Relaxed structures: Pnma CaTiO3(100) on Pm-3m LaAlO3(110)

1 cell of CaTiO3(100) on 2 of LaAlO3(110), with [001] along [1-10]; the film is strained by −0.4% and −0.9% in the plane and +0.6% along its normal. The learned potential PET-MAD placed the film on the substrate, for up to three pairs of terminations. DFT then relaxed up to 6 Å on each side of the interface, with the rest of the substrate held and the rest of the film rigid, and the same atoms of each slab alone.

The interface (14 Al, 14 Ca, 14 La, 84 O and 14 Ti atoms), relaxed in r2SCAN+rVV10:
140
Lattice="0 5.3384 0 -7.5497 0 0 0 0 50.4" pbc="T T F"
O -5.662 4.324 6.683
O -1.887 4.324 6.683
O -7.549 2.528 7.584
O -3.774 2.528 7.584
La -3.774 5.275 7.648
La 0.001 5.275 7.648
Al -5.661 2.824 7.757
Al -1.886 2.824 7.757
O -5.661 1.278 8.892
O -1.886 1.278 8.892
O -5.662 3.895 9.209
O -1.887 3.895 9.209
Al -5.661 0.003 10.367
O -3.775 0.019 10.368
Al -1.887 0.003 10.367
O 0 0.019 10.368
La -3.777 2.647 10.393
La -0.002 2.647 10.393
O -5.662 1.38 11.661
O -1.887 1.38 11.661
O -5.66 4.064 11.775
O -1.885 4.064 11.775
La -3.775 0 13.043
La 0 0 13.043
Al -5.662 2.669 13.043
O -3.775 2.669 13.043
Al -1.887 2.669 13.043
O 0 2.669 13.043
O -5.662 1.335 14.378
O -1.887 1.335 14.378
O -5.662 4.004 14.378
O -1.887 4.004 14.378
Al -5.662 0 15.713
O -3.775 0 15.713
Al -1.887 0 15.713
O 0 0 15.713
La -3.775 2.669 15.713
La 0 2.669 15.713
O -5.662 1.335 17.047
O -1.887 1.335 17.047
O -5.662 4.004 17.047
O -1.887 4.004 17.047
La -3.775 0 18.382
La 0 0 18.382
Al -5.662 2.669 18.382
O -3.775 2.669 18.382
Al -1.887 2.669 18.382
O 0 2.669 18.382
O -5.617 1.351 19.741
O -1.932 1.351 19.741
O -5.707 4.026 19.697
O -1.842 4.025 19.697
La 0 2.672 21.045
O 0 0.12 21.056
La -3.775 2.669 21.067
O -3.775 5.225 21.053
Al -5.655 5.332 21.053
Al -1.895 5.332 21.053
O -5.781 3.956 22.342
O -1.769 3.957 22.343
O -5.542 1.291 22.448
O -2.008 1.292 22.446
La -3.775 0.001 23.742
La 0 0.004 23.654
O 0 2.446 23.732
Al -5.646 2.677 23.747
Al -1.903 2.676 23.747
O -3.775 2.888 23.696
O -5.884 4.096 24.96
O -1.666 4.096 24.96
O -5.444 1.426 25.181
O -2.106 1.425 25.18
Ca 0 2.691 26.194
O -3.775 4.927 26.366
O 0 0.371 26.485
Ca -3.773 2.59 26.538
Ti -5.653 5.307 26.464
Ti -1.896 5.306 26.464
O -6.007 3.78 27.617
O -1.544 3.781 27.617
O -5.356 1.115 27.996
O -2.195 1.116 27.995
Ca 0.001 5.27 28.941
O -3.775 3.08 29.021
Ti -5.657 2.665 29.158
Ti -1.889 2.662 29.159
O -0.001 2.221 29.28
Ca -3.774 0.045 29.399
O -5.97 4.204 30.316
O -1.58 4.204 30.316
O -5.343 1.535 30.74
O -2.207 1.535 30.74
Ca -7.548 2.701 31.656
O -3.775 4.912 31.786
Ti -5.662 5.327 31.892
Ti -1.887 5.325 31.892
O 0 0.401 31.997
Ca -3.775 2.613 32.127
O -5.965 3.772 33.041
O -1.584 3.773 33.042
O -5.36 1.105 33.478
O -2.193 1.103 33.477
Ca -0.001 5.28 34.394
O -3.774 3.069 34.525
Ti -5.662 2.656 34.629
Ti -1.887 2.657 34.629
O 0 2.242 34.732
Ca -3.773 0.033 34.865
O -5.967 4.21 35.779
O -1.584 4.21 35.778
O -5.359 1.542 36.217
O -2.189 1.538 36.215
Ca -7.548 2.701 37.131
O -3.775 4.912 37.261
Ti -5.662 5.327 37.367
Ti -1.887 5.325 37.367
O 0 0.401 37.472
Ca -3.775 2.613 37.603
O -5.965 3.772 38.516
O -1.584 3.773 38.517
O -5.341 1.099 38.957
O -2.21 1.1 38.955
Ca -7.549 5.235 39.81
O -3.775 3.063 40.027
Ti -5.651 2.578 40.127
Ti -1.894 2.578 40.128
O 0 2.264 40.193
Ca -3.774 0.029 40.363
O -5.92 4.285 41.2
O -1.629 4.285 41.2
O -5.44 1.598 41.705
O -2.111 1.597 41.704
Ca 0 2.537 42.657
Ti -5.732 5.071 42.836
Ti -1.817 5.071 42.836
Ca -3.775 2.554 43.038
O -3.774 5.326 42.982
O 0 0.333 43.151
O -5.747 3.579 43.758
O -1.802 3.579 43.757

The strained slab of Pnma CaTiO3(100) alone (14 Ca, 42 O and 14 Ti atoms), relaxed in r2SCAN+rVV10:
70
Lattice="0 5.3384 0 -7.5497 0 0 0 0 32" pbc="T T F"
O -5.566 1.704 6.87
O -1.984 1.704 6.87
O -3.775 4.939 7.476
Ca 0 2.704 7.603
O 0 0.002 7.678
Ti -5.584 0.217 7.794
Ti -1.965 0.217 7.794
Ca -3.775 2.741 7.988
O -5.886 3.694 8.914
O -1.664 3.693 8.914
O -5.39 1.011 9.427
O -2.16 1.011 9.427
Ca 0 5.256 10.24
O -3.775 3.03 10.446
Ti -5.673 2.717 10.504
Ti -1.877 2.716 10.505
O 0 2.222 10.585
Ca -3.775 0.055 10.825
O -5.989 4.198 11.659
O -1.561 4.197 11.659
O -5.36 1.52 12.12
O -2.189 1.52 12.119
Ca -7.548 2.703 13.022
O -3.775 4.914 13.153
Ti -5.662 5.33 13.258
Ti -1.887 5.327 13.258
O 0 0.403 13.363
Ca -3.775 2.615 13.494
O -5.965 3.774 14.408
O -1.584 3.776 14.408
O -5.36 1.107 14.844
O -2.193 1.105 14.844
Ca -0.001 5.283 15.761
O -3.774 3.072 15.892
Ti -5.662 2.658 15.996
Ti -1.887 2.659 15.995
O 0 2.244 16.099
Ca -3.773 0.035 16.232
O -5.967 4.212 17.146
O -1.584 4.212 17.145
O -5.359 1.544 17.584
O -2.189 1.541 17.581
Ca -7.548 2.703 18.498
O -3.775 4.914 18.628
Ti -5.662 5.33 18.734
Ti -1.887 5.327 18.734
O 0 0.403 18.839
Ca -3.775 2.615 18.969
O -5.965 3.774 19.883
O -1.584 3.776 19.884
O -5.341 1.101 20.324
O -2.21 1.102 20.322
Ca -7.549 5.237 21.177
O -3.775 3.066 21.394
Ti -5.651 2.58 21.494
Ti -1.894 2.58 21.494
O 0 2.266 21.56
Ca -3.774 0.031 21.73
O -5.92 4.287 22.567
O -1.629 4.287 22.566
O -5.44 1.6 23.072
O -2.111 1.599 23.07
Ca 0 2.539 24.024
Ti -5.732 5.073 24.203
Ti -1.817 5.073 24.202
O -3.774 5.328 24.349
Ca -3.775 2.556 24.405
O 0 0.335 24.517
O -5.747 3.581 25.125
O -1.802 3.581 25.124
